Relaxed crystal structures

FeRu3O8 (Immm), relaxed in r2SCAN:
{"group": "Immm", "cell": {"a": 6.035, "b": 6.403, "c": 6.493}, "sites": [["Fe", "2a", 0, 0, 0], ["Ru", "2b", 0, 0.5, 0.5], ["Ru", "4f", 0.2466, 0.5, 0], ["O", "4i", 0, 0, 0.3091], ["O", "4j", 0.5, 0, 0.2965], ["O", "8n", 0.2502, 0.1998, 0]]}

Co3FeO8 (Immm), relaxed in r2SCAN:
{"group": "Immm", "cell": {"a": 5.659, "b": 6.044, "c": 6.031}, "sites": [["Fe", "2a", 0, 0, 0], ["Co", "2b", 0, 0.5, 0.5], ["Co", "4f", 0.2492, 0.5, 0], ["O", "4i", 0, 0, 0.3056], ["O", "4j", 0.5, 0, 0.3038], ["O", "8n", 0.2469, 0.195, 0]]}

GaIr3O8 (Immm), relaxed in r2SCAN:
{"group": "Immm", "cell": {"a": 6.243, "b": 6.336, "c": 6.349}, "sites": [["Ga", "2a", 0, 0, 0], ["Ir", "2b", 0, 0.5, 0.5], ["Ir", "4f", 0.2522, 0.5, 0], ["O", "4i", 0, 0, 0.3078], ["O", "4j", 0.5, 0, 0.307], ["O", "8n", 0.2491, 0.1935, 0]]}
